Relaxed structures from a DFT study of Al at the Σ5 (001) twist grain boundary in fcc Rh

They can include metastable forms and reference structures, such as a clean host or a free molecule. Learned potentials proposed many of the starting structures, and made any amorphous part.

A bicrystal and its third vector (Rh150), relaxed in r2SCAN:
150
Lattice="6.0093 6.0093 0 -6.0093 6.0093 0 -1.7949 2.9904 29.013" pbc="T T T"
Rh 1.199 3.612 0.053
Rh 1.199 9.621 0.053
Rh -1.804 6.611 1.849
Rh 4.206 6.611 1.849
Rh 0.623 1.818 2.097
Rh -0.586 4.186 2.097
Rh -4.228 5.392 2.096
Rh 1.781 5.392 2.096
Rh 0.623 7.827 2.097
Rh -3.02 9.035 2.098
Rh 2.989 9.035 2.098
Rh -0.586 10.195 2.097
Rh -1.206 2.392 3.914
Rh -2.4 4.821 3.916
Rh 3.609 4.821 3.916
Rh -0.012 6.012 3.917
Rh -3.596 7.206 3.916
Rh 2.414 7.206 3.916
Rh -1.206 8.401 3.914
Rh -0.012 12.021 3.917
Rh 1.204 3.606 3.953
Rh 1.204 9.615 3.953
Rh 0.6 1.795 5.826
Rh -0.609 4.209 5.826
Rh -4.205 5.416 5.831
Rh 1.804 5.416 5.831
Rh -1.803 6.609 5.827
Rh 4.206 6.609 5.827
Rh 0.6 7.804 5.826
Rh -2.997 9.012 5.826
Rh 3.012 9.012 5.826
Rh -0.609 10.218 5.826
Rh -1.195 2.404 7.724
Rh 1.195 3.606 7.732
Rh -2.411 4.801 7.728
Rh 0 6.009 7.728
Rh -3.599 7.218 7.728
Rh 2.411 7.218 7.728
Rh -1.195 8.413 7.724
Rh 1.195 9.615 7.732
Rh -2.411 10.81 7.728
Rh 0 12.019 7.728
Rh -0.6 4.215 9.63
Rh -4.206 5.409 9.629
Rh 1.803 5.409 9.629
Rh -1.804 6.602 9.625
Rh 4.205 6.602 9.625
Rh -5.4 7.81 9.63
Rh 0.609 7.81 9.63
Rh -3.012 9.016 9.63
Rh 2.997 9.016 9.63
Rh -0.6 10.224 9.63
Rh -1.204 2.403 11.503
Rh 1.206 3.617 11.542
Rh -2.414 4.812 11.54
Rh 0.012 6.007 11.539
Rh -3.609 7.197 11.54
Rh 2.4 7.197 11.54
Rh -1.204 8.413 11.503
Rh 1.206 9.627 11.542
Rh -2.414 10.822 11.54
Rh 0.012 12.016 11.539
Rh -0.623 4.191 13.359
Rh -1.781 6.626 13.36
Rh 4.228 6.626 13.36
Rh -5.423 7.833 13.359
Rh 0.586 7.833 13.359
Rh -2.989 8.993 13.358
Rh 3.02 8.993 13.358
Rh -0.623 10.201 13.359
Rh -4.206 5.408 13.607
Rh 1.803 5.408 13.607
Rh -1.199 2.397 15.403
Rh -1.199 8.407 15.403
Rh 0.02 4.822 15.653
Rh -2.415 5.98 15.652
Rh -4.783 7.189 15.651
Rh 1.227 7.189 15.651
Rh -3.624 9.624 15.655
Rh 2.386 9.624 15.655
Rh 0.02 10.831 15.653
Rh -2.415 11.989 15.652
Rh -1.795 4.188 17.472
Rh -4.204 5.402 17.509
Rh 1.806 5.402 17.509
Rh -0.601 6.615 17.471
Rh -2.988 7.809 17.472
Rh 3.021 7.809 17.472
Rh -5.417 9.002 17.472
Rh 0.593 9.002 17.472
Rh -1.795 10.197 17.472
Rh -0.601 12.625 17.471
Rh -1.197 2.397 19.386
Rh -0.006 4.798 19.385
Rh -2.392 6.006 19.385
Rh -4.806 7.21 19.386
Rh 1.204 7.21 19.386
Rh -1.197 8.406 19.386
Rh -3.6 9.6 19.383
Rh 2.409 9.6 19.383
Rh -0.006 10.808 19.385
Rh -2.392 12.015 19.385
Rh -1.804 4.199 21.282
Rh -4.203 5.402 21.286
Rh 1.806 5.402 21.286
Rh -0.59 6.604 21.288
Rh -3 7.798 21.282
Rh 3.009 7.798 21.282
Rh -5.406 9.013 21.283
Rh 0.604 9.013 21.283
Rh -1.804 10.208 21.282
Rh -0.59 12.613 21.288
Rh 0.01 4.8 23.187
Rh -2.399 5.996 23.187
Rh -4.804 7.211 23.187
Rh 1.205 7.211 23.187
Rh -7.214 8.405 23.181
Rh -1.205 8.405 23.181
Rh -3.601 9.607 23.183
Rh 2.408 9.607 23.183
Rh 0.01 10.81 23.187
Rh -2.399 12.005 23.187
Rh -1.789 4.201 25.084
Rh -4.204 5.409 25.086
Rh -0.598 6.603 25.083
Rh -2.999 7.798 25.083
Rh 3.011 7.798 25.083
Rh -5.412 9.003 25.084
Rh 0.597 9.003 25.084
Rh -1.789 10.211 25.084
Rh -4.204 11.418 25.086
Rh -0.598 12.612 25.083
Rh 0 4.812 26.997
Rh -2.388 6.007 26.997
Rh -4.816 7.2 26.997
Rh 1.193 7.2 26.997
Rh -7.203 8.394 26.998
Rh -1.194 8.394 26.998
Rh -3.601 9.607 26.96
Rh 2.409 9.607 26.96
Rh 0 10.821 26.997
Rh -2.388 12.016 26.997
Rh -1.815 4.178 28.816
Rh -4.18 5.385 28.814
Rh -3.022 7.82 28.818
Rh 2.988 7.82 28.818
Rh -5.389 9.029 28.817
Rh 0.62 9.029 28.817
Rh -1.815 10.187 28.816
Rh -4.18 11.395 28.814

A bicrystal and its third vector (Rh75), relaxed in r2SCAN:
75
Lattice="6.0093 0 0 0 6.0093 0 -1.7949 2.9904 29.013" pbc="T T T"
Rh 1.199 3.612 0.053
Rh 4.206 0.601 1.849
Rh 0.623 1.818 2.097
Rh 2.989 3.026 2.098
Rh 5.423 4.186 2.097
Rh 1.781 5.392 2.096
Rh 2.414 1.197 3.916
Rh 4.803 2.392 3.914
Rh 3.609 4.821 3.916
Rh -0.012 6.012 3.917
Rh 1.204 3.606 3.953
Rh 0.6 1.795 5.826
Rh 3.012 3.002 5.826
Rh 5.4 4.209 5.826
Rh 1.804 5.416 5.831
Rh 4.206 6.609 5.827
Rh 2.411 1.208 7.728
Rh 4.814 2.404 7.724
Rh 1.195 3.606 7.732
Rh 3.599 4.801 7.728
Rh 0 6.009 7.728
Rh 0.609 1.8 9.63
Rh 2.997 3.007 9.63
Rh 5.409 4.215 9.63
Rh 1.803 5.409 9.629
Rh 4.205 6.602 9.625
Rh 4.806 2.403 11.503
Rh 1.206 3.617 11.542
Rh 3.596 4.812 11.54
Rh 0.012 6.007 11.539
Rh 2.4 7.197 11.54
Rh 0.586 1.824 13.359
Rh 3.02 2.983 13.358
Rh -0.623 4.191 13.359
Rh 4.228 6.626 13.36
Rh 1.803 5.408 13.607
Rh 4.81 2.397 15.403
Rh 2.386 3.614 15.655
Rh 0.02 4.822 15.653
Rh 3.594 5.98 15.652
Rh 1.227 7.189 15.651
Rh 0.593 2.993 17.472
Rh 4.214 4.188 17.472
Rh 1.806 5.402 17.509
Rh -0.601 6.615 17.471
Rh 3.021 7.809 17.472
Rh -1.197 2.397 19.386
Rh 2.409 3.59 19.383
Rh -0.006 4.798 19.385
Rh 3.618 6.006 19.385
Rh 1.204 7.21 19.386
Rh 0.604 3.004 21.283
Rh 4.205 4.199 21.282
Rh 1.806 5.402 21.286
Rh -0.59 6.604 21.288
Rh 3.009 7.798 21.282
Rh -1.205 2.396 23.181
Rh 2.408 3.597 23.183
Rh 0.01 4.8 23.187
Rh 3.611 5.996 23.187
Rh 1.205 7.211 23.187
Rh 0.597 2.994 25.084
Rh 4.22 4.201 25.084
Rh 1.805 5.409 25.086
Rh -0.598 6.603 25.083
Rh 3.011 7.798 25.083
Rh 2.409 3.598 26.96
Rh 0 4.812 26.997
Rh 3.622 6.007 26.997
Rh 1.193 7.2 26.997
Rh -1.194 8.394 26.998
Rh 0.62 3.02 28.817
Rh 4.195 4.178 28.816
Rh 1.829 5.385 28.814
Rh 2.988 7.82 28.818
